Relaxed structures from a DFT study of the C54 TiSi2(001) / 15.3 O atoms per nm² / C54 TiSi2(001) junction

They can include metastable forms and reference structures, such as a clean host or a free molecule. Learned potentials proposed many of the starting structures, and made any amorphous part.

The stack (O9Si64Ti32), relaxed in r2SCAN under constraints:
105
Lattice="8.2279 0 0 -4.114 7.1682 0 0 0 37" pbc="T T F"
Ti 2.057 1.195 6.5
Si 4.834 1.195 6.5
Si 7.508 1.195 6.5
Ti -2.057 3.584 6.5
Si 0.72 3.584 6.5
Si 3.394 3.584 6.5
Si -3.394 5.973 6.5
Si -0.72 5.973 6.5
Ti 2.057 5.973 6.5
Ti 0 0 8.63
Si 2.777 0 8.63
Si 5.451 0 8.63
Si -1.337 2.389 8.63
Si 1.337 2.389 8.63
Ti 4.114 2.389 8.63
Ti 0 4.779 8.63
Si 2.777 4.779 8.63
Si 5.451 4.779 8.63
Si 0.713 1.218 10.781
Si 3.396 1.184 10.758
Ti 6.172 1.193 10.78
Si -0.728 3.583 10.791
Ti 2.055 3.593 10.767
Si 4.847 3.564 10.769
Ti -2.069 5.983 10.78
Si 0.723 5.966 10.776
Si 3.367 5.996 10.768
Si 2.735 2.33 12.84
Ti 4.136 4.797 12.844
Si 1.358 0.031 12.918
Si 5.473 2.377 12.924
Si -1.325 4.789 12.897
Si 1.377 4.804 12.928
Ti 0.016 7.164 12.902
Si 6.912 0.034 12.951
Ti 0.012 2.411 12.981
Si 3.493 3.402 14.793
Si -3.292 5.974 14.938
Si 4.825 1.173 15.034
Ti 2.033 1.19 15.128
Ti 6.176 3.559 15.097
Si 0.732 3.691 15.101
Si -0.604 5.974 15.055
Ti 2.172 5.969 15.112
Si 7.527 1.17 15.166
O 6.099 3.474 17.115
Si 1.957 3.959 17.067
O 2.435 5.525 17.126
Ti 4.065 6.802 17.144
Si -0.584 6.924 17.226
Ti 5.992 1.551 17.275
O 2.088 0.723 17.415
O 3.256 3.012 17.53
O -0.809 5.506 18.038
O 4.54 0.607 18.255
O 1.081 3.199 18.367
Si -2.071 4.514 18.394
O 7.347 0.816 18.482
O 4.861 5.531 18.484
Si 2.384 2.031 18.588
Si 7.429 1.09 20.247
Ti 4.547 0.942 20.383
Si 6.106 3.267 20.41
Ti 0.617 3.382 20.425
Ti 4.656 5.686 20.502
Si 1.817 0.899 20.606
Si 3.392 3.315 20.641
Si 1.84 5.627 20.61
Si -0.767 5.829 20.701
Si 5.382 2.114 22.641
Si -0.179 2.158 22.634
Ti 2.632 6.956 22.572
Ti 2.596 2.125 22.691
Ti -1.531 4.504 22.651
Si 1.243 4.533 22.684
Si 3.935 4.528 22.696
Si -2.868 6.885 22.707
Si -0.127 6.953 22.712
Si 3.337 0.938 24.824
Si 6 0.944 24.773
Ti 0.549 0.952 24.805
Si -0.77 3.326 24.791
Si 1.88 3.336 24.814
Ti 4.669 3.324 24.803
Si -2.226 5.715 24.806
Ti 0.551 5.722 24.817
Si 3.319 5.739 24.783
Si 1.269 2.142 26.946
Si 3.943 2.142 26.946
Ti 6.72 2.142 26.946
Si -0.171 4.531 26.946
Ti 2.606 4.531 26.946
Si 5.383 4.531 26.946
Ti -1.508 6.921 26.946
Si 1.269 6.921 26.946
Si 3.943 6.921 26.946
Si 1.886 0.947 29.077
Ti 4.663 0.947 29.077
Si 7.44 0.947 29.077
Ti 0.549 3.336 29.077
Si 3.326 3.336 29.077
Si 6 3.336 29.077
Si -0.788 5.726 29.077
Si 1.886 5.726 29.077
Ti 4.663 5.726 29.077

The stack (O9Si64Ti32), relaxed in r2SCAN under constraints:
105
Lattice="8.2279 0 0 -4.114 7.1682 0 0 0 37" pbc="T T F"
Ti 2.057 1.195 6.5
Si 4.834 1.195 6.5
Si 7.508 1.195 6.5
Ti -2.057 3.584 6.5
Si 0.72 3.584 6.5
Si 3.394 3.584 6.5
Si -3.394 5.973 6.5
Si -0.72 5.973 6.5
Ti 2.057 5.973 6.5
Ti 0 0 8.63
Si 2.777 0 8.63
Si 5.451 0 8.63
Si -1.337 2.389 8.63
Si 1.337 2.389 8.63
Ti 4.114 2.389 8.63
Ti 0 4.779 8.63
Si 2.777 4.779 8.63
Si 5.451 4.779 8.63
Si 0.721 1.199 10.792
Si 3.38 1.196 10.761
Ti 6.164 1.2 10.774
Si -0.717 3.574 10.767
Ti 2.047 3.583 10.767
Si 4.834 3.579 10.787
Ti -2.073 5.99 10.772
Si 0.717 5.969 10.775
Si 3.377 5.971 10.776
Si -1.394 4.721 12.826
Si 1.365 0.019 12.938
Ti 4.129 0.018 12.901
Si 6.914 0.015 12.901
Si 2.77 2.352 12.887
Si 5.443 2.383 12.92
Si 1.367 4.8 12.899
Ti 4.121 4.785 12.94
Ti 0.011 2.41 12.953
Si -0.597 5.732 14.791
Si 3.345 3.448 14.946
Si 7.327 1.226 14.987
Ti 2.123 5.954 15.027
Ti 6.134 3.622 15.118
Si -3.436 6.028 15.111
Ti 1.926 1.21 15.164
Si 4.74 1.157 15.17
Si 0.759 3.677 15.177
Ti 8.028 0.121 17.149
O 1.583 1.238 17.185
O -2.122 3.935 17.194
Si -2.165 5.585 17.198
Si 4.831 0.146 17.349
O 1.727 5.84 17.283
Si 1.314 4.206 17.363
O -0.704 6.26 17.496
O 6.364 0.935 17.792
O 2.685 3.458 17.905
O 4.08 1.289 18.431
Si 2.518 1.885 18.386
O -3.255 6.059 18.368
Ti -1.402 2.694 18.553
O 0.255 3.787 18.573
Ti 4.656 6.166 20.436
Si 1.825 1.415 20.558
Ti 4.643 1.394 20.551
Si 5.886 3.715 20.627
Ti 0.383 3.871 20.586
Si 7.405 1.367 20.656
Si 3.306 3.958 20.743
Si 1.798 6.158 20.685
Si -0.856 6.375 20.786
Si 1.198 0.194 22.734
Si -0.249 2.617 22.748
Ti 2.527 2.621 22.73
Ti 6.66 0.23 22.796
Si 3.923 0.27 22.813
Si 5.298 2.605 22.753
Ti -1.569 5.004 22.758
Si 1.202 5.02 22.771
Si 3.898 5.039 22.788
Ti 0.491 1.422 24.885
Si 3.265 1.436 24.904
Si 5.934 1.434 24.914
Si -0.828 3.816 24.9
Si 1.823 3.811 24.897
Ti 4.612 3.809 24.901
Si -2.283 6.202 24.891
Ti 0.497 6.205 24.916
Si 3.281 6.199 24.914
Ti 2.548 0.23 27.045
Si 5.325 0.23 27.045
Si 7.999 0.23 27.045
Si 1.211 2.62 27.045
Si 3.885 2.62 27.045
Ti 6.662 2.62 27.045
Si -0.229 5.009 27.045
Ti 2.548 5.009 27.045
Si 5.325 5.009 27.045
Si 1.828 1.425 29.176
Ti 4.605 1.425 29.176
Si 7.382 1.425 29.176
Ti 0.491 3.814 29.176
Si 3.268 3.814 29.176
Si 5.942 3.814 29.176
Si -0.846 6.204 29.176
Si 1.828 6.204 29.176
Ti 4.605 6.204 29.176

The stack (O9Si60Ti30), relaxed in r2SCAN under constraints:
99
Lattice="8.2279 0 0 -4.114 7.1682 0 0 0 37" pbc="T T F"
Ti 2.057 1.195 6.5
Si 4.834 1.195 6.5
Si 7.508 1.195 6.5
Ti -2.057 3.584 6.5
Si 0.72 3.584 6.5
Si 3.394 3.584 6.5
Si -3.394 5.973 6.5
Si -0.72 5.973 6.5
Ti 2.057 5.973 6.5
Ti 0 0 8.63
Si 2.777 0 8.63
Si 5.451 0 8.63
Si -1.337 2.389 8.63
Si 1.337 2.389 8.63
Ti 4.114 2.389 8.63
Ti 0 4.779 8.63
Si 2.777 4.779 8.63
Si 5.451 4.779 8.63
Si 0.731 1.194 10.787
Si 3.379 1.207 10.771
Ti 6.171 1.197 10.771
Si -0.724 3.576 10.764
Ti 2.053 3.585 10.78
Si 4.836 3.592 10.762
Ti -2.061 5.973 10.772
Si 0.727 5.962 10.777
Si 3.383 5.976 10.775
Ti 4.109 0.002 12.879
Si 6.867 0 12.923
Ti 0.023 2.411 12.921
Si 2.787 2.387 12.942
Si 5.445 2.41 12.878
Si -1.349 4.739 12.873
Ti 4.083 4.767 12.908
Si -2.77 7.16 12.929
Si 1.333 4.799 12.952
Si 4.851 1.307 14.93
Si -0.671 5.811 14.903
Si 7.501 1.183 14.962
Si -3.381 5.922 15.022
Si 3.41 3.551 15.113
Ti 6.1 3.61 15.136
Ti 2.083 1.095 15.163
Si 0.76 3.558 15.157
Ti 2.109 6.04 15.204
Ti 0.026 0.094 17.145
O 2.023 0.802 17.089
O -1.834 3.659 17.15
O 2.322 6.184 17.21
Si -0.199 3.296 17.3
O -0.245 1.803 17.949
Ti 4.743 3.99 18.035
O 4.283 0.03 18.094
O 0.464 4.492 18.202
Si 3.045 1.038 18.349
O 3.573 2.585 18.382
Si 1.178 5.962 18.378
O 4.571 5.796 18.504
O 2.27 0.564 19.681
Ti -2.824 6.219 20.229
Si 6.055 3.749 20.396
Si 1.788 6.162 20.632
Si -0.557 2.11 20.681
Ti 7.674 0.087 22.324
Si 4.773 0.15 22.319
Si 2.201 4.681 22.346
Ti -0.579 4.829 22.29
Si 4.787 4.768 22.361
Si 6.094 2.324 22.462
Ti 3.508 2.434 22.523
Si 0.857 2.606 22.492
Si -1.859 7.144 22.488
Ti 1.455 1.243 24.548
Si 6.93 1.231 24.532
Si 0.064 3.645 24.523
Si -1.314 5.997 24.538
Ti 1.468 6.024 24.505
Si 4.25 6.018 24.518
Si 4.27 1.218 24.593
Si 2.785 3.64 24.603
Ti 5.553 3.637 24.554
Si 0.747 0.04 26.701
Ti 3.524 0.04 26.701
Si 6.301 0.04 26.701
Ti -0.59 2.43 26.701
Si 2.187 2.43 26.701
Si 4.861 2.43 26.701
Si -1.927 4.819 26.701
Si 0.747 4.819 26.701
Ti 3.524 4.819 26.701
Si 0.13 1.235 28.832
Si 2.804 1.235 28.832
Ti 5.581 1.235 28.832
Si -1.31 3.625 28.832
Ti 1.467 3.625 28.832
Si 4.244 3.625 28.832
Ti -2.647 6.014 28.832
Si 0.13 6.014 28.832
Si 2.804 6.014 28.832

One of the parted halves (O9Si34Ti18), relaxed in r2SCAN with the first 18 atoms held:
61
Lattice="8.2279 0 0 -4.114 7.1682 0 0 0 37" pbc="T T F"
Ti 2.057 1.195 6.5
Si 4.834 1.195 6.5
Si 7.508 1.195 6.5
Ti -2.057 3.584 6.5
Si 0.72 3.584 6.5
Si 3.394 3.584 6.5
Si -3.394 5.973 6.5
Si -0.72 5.973 6.5
Ti 2.057 5.973 6.5
Ti 0 0 8.63
Si 2.777 0 8.63
Si 5.451 0 8.63
Si -1.337 2.389 8.63
Si 1.337 2.389 8.63
Ti 4.114 2.389 8.63
Ti 0 4.779 8.63
Si 2.777 4.779 8.63
Si 5.451 4.779 8.63
Si 0.728 1.194 10.761
Si 3.394 1.193 10.768
Ti 6.171 1.194 10.779
Si -0.742 3.588 10.763
Ti 2.053 3.586 10.773
Si 4.835 3.59 10.783
Ti -2.049 5.971 10.792
Si 0.748 5.961 10.768
Si 3.377 5.982 10.776
Si 1.337 0.03 12.91
Si 6.89 0.003 12.935
Ti -0.013 2.399 12.877
Si 2.751 2.383 12.9
Si 5.486 2.404 12.929
Si 1.318 4.753 12.923
Ti 4.129 4.807 12.905
Ti -0.014 7.143 12.88
Si -1.344 4.758 12.969
Si 4.691 1.232 14.911
Si 3.373 3.582 14.909
Si -0.5 1.167 14.978
Si 0.661 3.59 15.091
Si -0.726 5.95 15.053
Ti 2.043 5.913 15.085
Si -3.327 6.024 15.078
Ti 2.069 1.278 15.185
Ti 6.188 3.512 15.217
Si 6.146 0.713 16.583
Si 3.668 5.93 17.126
Ti 2.272 3.556 17.168
O 2.304 1.517 17.269
Ti -0.442 4.833 17.326
O -2.033 3.627 17.397
O 3.513 4.603 18.055
O -3.968 7.122 18.09
O 0.693 3.544 18.229
Si 5.914 2.217 18.253
O -0.591 6.488 18.306
Si 3.169 0.863 18.572
Ti 0.53 1.609 18.729
O 4.412 1.903 18.831
O 7.064 2.026 19.385
O 2.024 1.191 19.707

One of the parted halves (Si32Ti15), relaxed in r2SCAN with the first 18 atoms held:
47
Lattice="8.2279 0 0 -4.114 7.1682 0 0 0 37" pbc="T T F"
Si -0.988 1.736 28.019
Si 1.686 1.736 28.019
Ti 4.463 1.736 28.019
Ti 0.349 4.126 28.019
Si 3.126 4.126 28.019
Si 5.8 4.126 28.019
Si -0.988 6.515 28.019
Si 1.686 6.515 28.019
Ti 4.463 6.515 28.019
Ti 2.406 0.541 30.149
Si 5.183 0.541 30.149
Si 7.857 0.541 30.149
Si 1.069 2.931 30.149
Si 3.743 2.931 30.149
Ti 6.52 2.931 30.149
Si -3.045 5.32 30.149
Si -0.371 5.32 30.149
Ti 2.406 5.32 30.149
Si 0.352 6.514 20.048
Si 0.595 2.24 20.662
Si 4.221 3.621 20.663
Ti 2.422 0.431 21.554
Si 7.844 0.422 21.639
Si 5.346 0.742 21.609
Ti 6.521 2.931 21.627
Si -0.534 5.121 21.609
Si -3.031 5.44 21.639
Ti 2.393 5.431 21.554
Si 2.407 2.931 21.981
Ti 0.395 1.777 23.681
Ti 4.419 4.085 23.681
Ti 0.35 6.515 23.659
Si 3.205 1.631 23.785
Si 5.801 1.772 23.768
Si -0.987 4.09 23.768
Si 1.609 4.231 23.785
Si -2.429 6.495 23.764
Si 3.129 6.536 23.765
Si 1.073 0.549 25.855
Si 3.74 0.499 25.891
Ti 6.518 0.547 25.887
Si -0.368 2.912 25.876
Ti 2.407 2.931 25.884
Si 5.182 2.95 25.876
Ti -1.705 5.315 25.887
Si 3.741 5.312 25.855
Si 1.074 5.363 25.891

One of the parted halves (O8Si34Ti17), relaxed in r2SCAN with the first 18 atoms held:
59
Lattice="8.2279 0 0 -4.114 7.1682 0 0 0 37" pbc="T T F"
Ti 2.057 1.195 6.5
Si 4.834 1.195 6.5
Si 7.508 1.195 6.5
Ti -2.057 3.584 6.5
Si 0.72 3.584 6.5
Si 3.394 3.584 6.5
Si -3.394 5.973 6.5
Si -0.72 5.973 6.5
Ti 2.057 5.973 6.5
Ti 0 0 8.63
Si 2.777 0 8.63
Si 5.451 0 8.63
Si -1.337 2.389 8.63
Si 1.337 2.389 8.63
Ti 4.114 2.389 8.63
Ti 0 4.779 8.63
Si 2.777 4.779 8.63
Si 5.451 4.779 8.63
Si 0.729 1.185 10.773
Si 3.391 1.177 10.791
Ti 6.171 1.19 10.768
Si -0.725 3.583 10.765
Ti 2.049 3.593 10.777
Si 4.84 3.578 10.767
Ti -2.061 5.971 10.765
Si 0.715 5.989 10.804
Si 3.375 5.971 10.756
Ti 0 2.385 12.887
Si 2.782 2.391 12.886
Si 5.455 2.393 12.908
Si -1.319 4.774 12.873
Si 1.35 4.775 12.932
Ti 4.137 4.785 12.887
Si 2.77 7.129 12.885
Si -2.784 7.167 12.889
Ti 4.108 0.016 13.023
Si 7.581 1.006 14.934
Si 3.343 3.63 14.907
Ti 2.053 1.194 15.034
Ti -1.892 3.529 14.995
Si 0.819 3.513 15.047
Si -0.817 5.937 15.124
Si 4.745 5.931 15.137
Ti 1.995 5.954 15.093
Si 5.095 1.243 15.158
O -1.647 3.487 17.075
Ti -0.059 4.501 17.132
O 2.427 1.167 17.175
Si 5.325 2.484 17.245
Ti 2.311 3.074 17.168
Si -1.384 6.743 17.325
Si 4.249 5.403 17.437
Si 1.597 6.856 17.536
O 4.199 3.666 17.843
O 5.71 1.242 18.216
O -2.614 6.023 18.151
O 2.947 6.083 18.21
O 0.04 6.401 18.193
O 1.078 3.675 18.301

One of the parted halves (OSi32Ti16), relaxed in r2SCAN with the first 18 atoms held:
49
Lattice="8.2279 0 0 -4.114 7.1682 0 0 0 37" pbc="T T F"
Si -0.988 1.736 28.019
Si 1.686 1.736 28.019
Ti 4.463 1.736 28.019
Ti 0.349 4.126 28.019
Si 3.126 4.126 28.019
Si 5.8 4.126 28.019
Si -0.988 6.515 28.019
Si 1.686 6.515 28.019
Ti 4.463 6.515 28.019
Ti 2.406 0.541 30.149
Si 5.183 0.541 30.149
Si 7.857 0.541 30.149
Si 1.069 2.931 30.149
Si 3.743 2.931 30.149
Ti 6.52 2.931 30.149
Si -3.045 5.32 30.149
Si -0.371 5.32 30.149
Ti 2.406 5.32 30.149
Ti 0.134 1.852 19.474
O -1.386 2.8 19.511
Si 2.389 2.972 19.847
Si 4.407 6.5 19.902
Ti -1.667 2.915 21.364
Ti 2.368 0.557 21.526
Ti 2.446 5.29 21.526
Si 5.148 0.463 21.605
Si 3.864 2.699 21.621
Si -2.799 5.326 21.612
Si -0.284 5.335 21.632
Si 7.694 0.622 21.656
Si 0.923 3.039 21.662
Si 3.1 1.717 23.731
Si 5.782 1.725 23.707
Si -0.963 4.126 23.726
Si 1.709 4.141 23.735
Ti 4.461 4.119 23.678
Si -2.436 6.536 23.732
Si 3.128 6.488 23.732
Ti 0.36 1.727 23.783
Ti 0.344 6.513 23.806
Si 1.079 0.537 25.892
Ti 6.524 0.54 25.863
Si 3.742 0.56 25.887
Si -0.398 2.936 25.88
Ti 2.403 2.926 25.873
Si 5.196 2.938 25.85
Ti -1.701 5.323 25.872
Si 1.081 5.302 25.89
Si 3.743 5.306 25.862

One of the parted halves (O9Si33Ti18), relaxed in r2SCAN with the first 18 atoms held:
60
Lattice="8.2279 0 0 -4.114 7.1682 0 0 0 37" pbc="T T F"
Ti 2.057 1.195 6.5
Si 4.834 1.195 6.5
Si 7.508 1.195 6.5
Ti -2.057 3.584 6.5
Si 0.72 3.584 6.5
Si 3.394 3.584 6.5
Si -3.394 5.973 6.5
Si -0.72 5.973 6.5
Ti 2.057 5.973 6.5
Ti 0 0 8.63
Si 2.777 0 8.63
Si 5.451 0 8.63
Si -1.337 2.389 8.63
Si 1.337 2.389 8.63
Ti 4.114 2.389 8.63
Ti 0 4.779 8.63
Si 2.777 4.779 8.63
Si 5.451 4.779 8.63
Si 0.736 1.185 10.76
Si 3.401 1.174 10.784
Ti 6.175 1.195 10.783
Si -0.728 3.586 10.766
Ti 2.051 3.588 10.773
Si 4.842 3.575 10.769
Ti -2.057 5.974 10.764
Si 0.722 5.986 10.812
Si 3.37 5.986 10.763
Si 1.327 0.001 12.896
Ti -0.006 2.373 12.869
Si 2.768 2.364 12.871
Si 5.441 2.403 12.931
Si -1.336 4.786 12.906
Si 1.358 4.769 12.932
Ti 4.133 4.792 12.863
Si 2.81 7.151 12.935
Ti 4.131 0.033 12.999
Si 3.397 3.548 14.859
Si 0.654 3.549 15.005
Si -0.835 5.913 15.016
Si -0.609 1.132 15.07
Ti 2.011 1.264 15.094
Ti -2.045 3.584 15.075
Si 4.748 6.048 15.076
Ti 2.043 5.874 15.154
Si 5.093 1.217 15.258
O 2.247 1.362 17.072
O 6.16 3.416 17.12
Ti 2.299 3.61 17.093
O 2.076 5.732 17.127
Ti -0.502 4.627 17.187
Si 3.766 5.855 17.402
Si 5.578 1.876 17.53
O 3.825 4.286 17.948
O 0.621 3.303 18.043
Ti 0.428 1.365 18.115
O -0.807 6.225 18.147
Si 3.008 0.609 18.378
O 6.853 1.291 18.371
O 4.316 1.566 18.559
O 1.72 0.85 19.362

One of the parted halves (Si33Ti15), relaxed in r2SCAN with the first 18 atoms held:
48
Lattice="8.2279 0 0 -4.114 7.1682 0 0 0 37" pbc="T T F"
Si -0.988 1.736 28.019
Si 1.686 1.736 28.019
Ti 4.463 1.736 28.019
Ti 0.349 4.126 28.019
Si 3.126 4.126 28.019
Si 5.8 4.126 28.019
Si -0.988 6.515 28.019
Si 1.686 6.515 28.019
Ti 4.463 6.515 28.019
Ti 2.406 0.541 30.149
Si 5.183 0.541 30.149
Si 7.857 0.541 30.149
Si 1.069 2.931 30.149
Si 3.743 2.931 30.149
Ti 6.52 2.931 30.149
Si -3.045 5.32 30.149
Si -0.371 5.32 30.149
Ti 2.406 5.32 30.149
Si 4.461 1.738 19.944
Si 4.311 4.149 19.867
Si 0.496 6.495 19.865
Si -0.156 0.615 21.536
Si 0.85 2.861 21.537
Ti 2.404 5.321 21.498
Ti 2.502 0.495 21.58
Si 5.665 0.561 21.629
Si 3.256 2.912 21.629
Ti 6.421 2.978 21.579
Si -0.455 5.218 21.615
Si -2.959 5.422 21.615
Si 1.631 4.101 23.686
Ti 4.428 4.134 23.712
Ti 0.383 6.506 23.713
Si 3.181 6.541 23.686
Ti 0.35 1.736 23.798
Si 3.165 1.684 23.758
Si 5.763 1.788 23.759
Si -1.007 4.114 23.774
Si -2.411 6.526 23.775
Si 1.082 0.529 25.894
Si 3.751 0.516 25.885
Ti 6.526 0.546 25.865
Si -0.383 2.943 25.894
Ti 2.401 2.927 25.865
Si 5.175 2.957 25.885
Ti -1.708 5.32 25.894
Si 1.095 5.317 25.854
Si 3.717 5.324 25.853

One of the parted halves (O9Si32Ti17), relaxed in r2SCAN with the first 18 atoms held:
58
Lattice="8.2279 0 0 -4.114 7.1682 0 0 0 37" pbc="T T F"
Ti 2.057 1.195 6.5
Si 4.834 1.195 6.5
Si 7.508 1.195 6.5
Ti -2.057 3.584 6.5
Si 0.72 3.584 6.5
Si 3.394 3.584 6.5
Si -3.394 5.973 6.5
Si -0.72 5.973 6.5
Ti 2.057 5.973 6.5
Ti 0 0 8.63
Si 2.777 0 8.63
Si 5.451 0 8.63
Si -1.337 2.389 8.63
Si 1.337 2.389 8.63
Ti 4.114 2.389 8.63
Ti 0 4.779 8.63
Si 2.777 4.779 8.63
Si 5.451 4.779 8.63
Si 0.725 1.182 10.786
Si 3.388 1.195 10.762
Ti 6.168 1.19 10.767
Si -0.738 3.583 10.771
Ti 2.056 3.587 10.773
Si 4.834 3.59 10.779
Ti -2.062 5.974 10.79
Si 0.736 5.97 10.764
Si 3.382 5.979 10.774
Si 1.32 0.001 12.933
Ti 4.116 0.003 12.911
Ti -0.001 2.385 12.918
Si 2.757 2.374 12.88
Si 5.517 2.422 12.883
Si -1.326 4.785 12.946
Si 1.343 4.772 12.91
Ti 4.122 4.796 12.915
Si 2.704 7.131 12.904
Si 7.595 0.963 14.936
Si 4.731 1.406 14.922
Si 3.349 3.517 14.938
Si 0.779 3.614 15.017
Si -0.783 6.024 15.013
Ti 2.031 1.213 15.134
Ti -1.992 3.571 15.179
Ti 1.991 5.919 15.19
Si 4.718 5.885 15.218
O 6.177 1.374 15.883
O -1.703 3.872 17.025
O 1.976 1.193 17.106
O 2.146 5.911 17.114
Ti -0.284 4.844 17.358
Si 3.705 5.459 17.428
O 3.591 3.969 18.123
Ti 2.194 2.757 18.301
O -0.992 6.255 18.331
Si 1.89 0.109 18.398
O 0.736 3.679 18.435
O -3.663 6.505 18.379
O 2.09 1.316 19.485

One of the parted halves (Si34Ti16), relaxed in r2SCAN with the first 18 atoms held:
50
Lattice="8.2279 0 0 -4.114 7.1682 0 0 0 37" pbc="T T F"
Si -0.988 1.736 28.019
Si 1.686 1.736 28.019
Ti 4.463 1.736 28.019
Ti 0.349 4.126 28.019
Si 3.126 4.126 28.019
Si 5.8 4.126 28.019
Si -0.988 6.515 28.019
Si 1.686 6.515 28.019
Ti 4.463 6.515 28.019
Ti 2.406 0.541 30.149
Si 5.183 0.541 30.149
Si 7.857 0.541 30.149
Si 1.069 2.931 30.149
Si 3.743 2.931 30.149
Ti 6.52 2.931 30.149
Si -3.045 5.32 30.149
Si -0.371 5.32 30.149
Ti 2.406 5.32 30.149
Si 1.32 6.287 19.538
Ti 4.147 6.448 19.573
Si 4.614 4.011 19.705
Si 6.576 1.219 19.753
Si -1.634 5.457 19.807
Si 5.019 0.675 21.521
Ti 6.462 3.039 21.516
Ti 2.4 0.476 21.584
Si -0.205 0.694 21.607
Si 3.7 2.819 21.615
Si 1.146 2.902 21.586
Si -0.092 5.215 21.554
Ti 2.504 5.259 21.588
Si 5.074 5.411 21.726
Si 5.808 1.745 23.704
Si -0.966 4.142 23.719
Si 1.684 4.097 23.733
Ti 0.387 6.526 23.703
Si 3.134 6.554 23.715
Si 3.124 1.708 23.773
Ti 0.366 1.755 23.775
Ti 4.449 4.11 23.759
Si -2.375 6.532 23.773
Si 1.082 0.532 25.886
Si 3.755 0.523 25.87
Ti 6.529 0.545 25.87
Si -0.385 2.946 25.871
Ti 2.41 2.926 25.888
Si 5.198 2.926 25.872
Ti -1.706 5.315 25.88
Si 1.091 5.318 25.865
Si 3.725 5.329 25.866

One of the parted halves (O8Si32Ti17), relaxed in r2SCAN with the first 18 atoms held:
57
Lattice="8.2279 0 0 -4.114 7.1682 0 0 0 37" pbc="T T F"
Ti 2.057 1.195 6.5
Si 4.834 1.195 6.5
Si 7.508 1.195 6.5
Ti -2.057 3.584 6.5
Si 0.72 3.584 6.5
Si 3.394 3.584 6.5
Si -3.394 5.973 6.5
Si -0.72 5.973 6.5
Ti 2.057 5.973 6.5
Ti 0 0 8.63
Si 2.777 0 8.63
Si 5.451 0 8.63
Si -1.337 2.389 8.63
Si 1.337 2.389 8.63
Ti 4.114 2.389 8.63
Ti 0 4.779 8.63
Si 2.777 4.779 8.63
Si 5.451 4.779 8.63
Si 0.734 1.181 10.79
Si 3.392 1.185 10.772
Ti 6.173 1.189 10.76
Si -0.738 3.582 10.766
Ti 2.056 3.585 10.772
Si 4.827 3.598 10.772
Ti -2.062 5.975 10.781
Si 0.737 5.973 10.778
Si 3.378 5.983 10.773
Ti -0.013 2.385 12.918
Si 2.741 2.362 12.882
Si 5.497 2.417 12.857
Si -1.328 4.79 12.921
Si 1.327 4.758 12.916
Ti 4.096 4.792 12.91
Si -2.803 7.158 12.931
Ti -0.005 7.165 12.943
Si 2.719 7.151 12.916
Si 4.752 1.424 14.914
Si 3.347 3.483 14.947
Si 7.624 1.002 14.969
Ti -2.003 3.533 15.012
Ti 2.05 1.179 15.108
Si 0.691 3.62 15.08
Si -0.77 5.887 15.063
Ti 2.003 5.899 15.095
Si 4.73 5.805 15.211
O 6.204 1.557 15.909
O 2.071 1.039 17.06
O 2.108 5.884 17.178
Ti 0.298 5.09 17.284
Si 3.713 5.402 17.39
O 3.597 3.913 18.086
Ti 2.244 2.621 18.214
O 0.747 3.514 18.23
O -0.964 6.062 18.27
O -3.636 6.422 18.35
Si -2.161 7.135 18.351
O 2.159 1.185 19.425

One of the parted halves (OSi34Ti16), relaxed in r2SCAN with the first 18 atoms held:
51
Lattice="8.2279 0 0 -4.114 7.1682 0 0 0 37" pbc="T T F"
Si -0.988 1.736 28.019
Si 1.686 1.736 28.019
Ti 4.463 1.736 28.019
Ti 0.349 4.126 28.019
Si 3.126 4.126 28.019
Si 5.8 4.126 28.019
Si -0.988 6.515 28.019
Si 1.686 6.515 28.019
Ti 4.463 6.515 28.019
Ti 2.406 0.541 30.149
Si 5.183 0.541 30.149
Si 7.857 0.541 30.149
Si 1.069 2.931 30.149
Si 3.743 2.931 30.149
Ti 6.52 2.931 30.149
Si -3.045 5.32 30.149
Si -0.371 5.32 30.149
Ti 2.406 5.32 30.149
O 7.511 0.582 18.454
Ti 4.378 6.542 19.468
Si 6.493 1.065 19.67
Si 4.482 4.045 19.701
Si -1.568 5.354 19.741
Si 0.622 6.533 19.743
Ti 2.456 0.446 21.542
Ti 6.459 2.99 21.477
Ti 2.44 5.381 21.491
Si -0.211 0.669 21.575
Si 1.117 2.895 21.576
Si 3.656 2.874 21.586
Si -0.146 5.126 21.636
Si 5.021 0.719 21.71
Si 5.087 5.39 21.689
Si -0.989 4.093 23.744
Si 1.686 4.12 23.7
Ti 4.446 4.109 23.748
Si 3.128 6.547 23.688
Ti 0.365 1.747 23.763
Si 3.12 1.71 23.761
Si 5.82 1.779 23.757
Si -2.399 6.524 23.759
Ti 0.352 6.511 23.765
Si 1.085 0.533 25.88
Si 3.75 0.536 25.882
Ti 6.53 0.539 25.869
Si -0.37 2.932 25.876
Ti 2.409 2.933 25.879
Si 5.188 2.936 25.88
Ti -1.702 5.311 25.875
Si 1.092 5.311 25.872
Si 3.725 5.329 25.857
